Relaxed crystal structures

ErMgAg (P-62m), relaxed in r2SCAN:
{"group": "P-62m", "cell": {"a": 7.627, "c": 4.064}, "sites": [["Er", "3f", 0.4133, 0, 0], ["Mg", "3g", 0.7538, 0, 0.5], ["Ag", "1a", 0, 0, 0], ["Ag", "2d", "1/3", "2/3", 0.5]]}

MgPtSi (P-62m), relaxed in r2SCAN:
{"group": "P-62m", "cell": {"a": 6.428, "c": 3.955}, "sites": [["Mg", "3f", 0.4262, 0, 0], ["Pt", "3g", 0.7462, 0, 0.5], ["Si", "1a", 0, 0, 0], ["Si", "2d", "1/3", "2/3", 0.5]]}

MgPtSi (P-62m), relaxed in r2SCAN:
{"group": "P-62m", "cell": {"a": 6.573, "c": 3.82}, "sites": [["Mg", "3f", 0.4071, 0, 0], ["Si", "3g", 0.744, 0, 0.5], ["Pt", "1a", 0, 0, 0], ["Pt", "2d", "1/3", "2/3", 0.5]]}

MgPtGe (P-62m), relaxed in r2SCAN:
{"group": "P-62m", "cell": {"a": 6.957, "c": 3.6}, "sites": [["Mg", "3f", 0.3936, 0, 0], ["Ge", "3g", 0.7286, 0, 0.5], ["Pt", "1a", 0, 0, 0], ["Pt", "2d", "1/3", "2/3", 0.5]]}

MgPtGe (P-62m), relaxed in PBEsol:
{"group": "P-62m", "cell": {"a": 6.948, "c": 3.579}, "sites": [["Mg", "3f", 0.3942, 0, 0], ["Ge", "3g", 0.7294, 0, 0.5], ["Pt", "1a", 0, 0, 0], ["Pt", "2d", "1/3", "2/3", 0.5]]}

Mg3Pt5Be (P-62m), relaxed in r2SCAN:
{"group": "P-62m", "cell": {"a": 7.228, "c": 2.937}, "sites": [["Mg", "3f", 0.3867, 0, 0], ["Pt", "3g", 0.7583, 0, 0.5], ["Be", "1a", 0, 0, 0], ["Pt", "2d", "1/3", "2/3", 0.5]]}

Mg3Pt3Au2B (P-62m), relaxed in r2SCAN:
{"group": "P-62m", "cell": {"a": 7.209, "c": 3.041}, "sites": [["Mg", "3f", 0.3855, 0, 0], ["Pt", "3g", 0.7741, 0, 0.5], ["B", "1a", 0, 0, 0], ["Au", "2d", "1/3", "2/3", 0.5]]}

Mg3Pt3Au2Be (P-62m), relaxed in r2SCAN:
{"group": "P-62m", "cell": {"a": 7.289, "c": 3.001}, "sites": [["Mg", "3f", 0.3789, 0, 0], ["Pt", "3g", 0.76, 0, 0.5], ["Be", "1a", 0, 0, 0], ["Au", "2d", "1/3", "2/3", 0.5]]}

Mg3Pt5B (Pmc21), relaxed in r2SCAN:
{"group": "Pmc2_1", "cell": {"a": 2.999, "b": 9.426, "c": 9.368}, "sites": [["Mg", "2a", 0, 0.7384, 0], ["Mg", "2a", 0, 0.4384, 0.1744], ["Mg", "2a", 0, 0.082, 0.8097], ["B", "2a", 0, 0.8617, 0.6088], ["Pt", "2b", 0.5, 0.2554, -0.0037], ["Pt", "2b", 0.5, 0.9698, 0.0576], ["Pt", "2b", 0.5, 0.5274, 0.9227], ["Pt", "2b", 0.5, 0.8267, 0.7783], ["Pt", "2b", 0.5, 0.6809, 0.2191]]}

Mg3Pt5B (P63/mcm), relaxed in r2SCAN:
{"group": "P6_3/mcm", "cell": {"a": 7.504, "c": 5.527}, "sites": [["Mg", "6g", 0.591, 0, 0.25], ["Pt", "6g", 0.224, 0, 0.25], ["Pt", "4d", "1/3", "2/3", 0], ["B", "2b", 0, 0, 0]]}

Mg3Pt5B2 (P4/mbm), relaxed in r2SCAN:
{"group": "P4/mbm", "cell": {"a": 9.328, "c": 3.196}, "sites": [["Mg", "2a", 0, 0, 0], ["Mg", "4g", 0.1759, 0.6759, 0], ["Pt", "2c", 0, 0.5, 0.5], ["Pt", "8j", 0.0733, 0.2181, 0.5], ["B", "4g", 0.6254, 0.1254, 0]]}

Mg3Pt3Au2B (Pmc21), relaxed in r2SCAN:
{"group": "Pmc2_1", "cell": {"a": 2.932, "b": 10.222, "c": 9.352}, "sites": [["Mg", "2a", 0, 0.7471, 0], ["Mg", "2a", 0, 0.3957, 0.2028], ["Mg", "2a", 0, 0.0928, 0.7937], ["B", "2a", 0, 0.8745, 0.6008], ["Pt", "2b", 0.5, 0.2482, 0.9957], ["Pt", "2b", 0.5, 0.9738, 0.0355], ["Au", "2b", 0.5, 0.5211, 0.9634], ["Pt", "2b", 0.5, 0.8514, 0.7724], ["Au", "2b", 0.5, 0.6496, 0.2293]]}

Mg3Pt3Au2B (C2/m), relaxed in r2SCAN:
{"group": "C2/m", "cell": {"a": 9.513, "b": 5.781, "c": 10.562, "beta": 103.33}, "sites": [["Mg", "4i", 0.0913, 0, 0.3409], ["Mg", "4i", 0.342, 0, 0.917], ["Mg", "4i", 0.4149, 0, 0.6404], ["Pt", "4i", 0.1465, 0, 0.0899], ["Pt", "8j", 0.0783, 0.2497, 0.851], ["Au", "8j", 0.1491, 0.2409, 0.5885], ["B", "4i", 0.3209, 0, 0.2427]]}
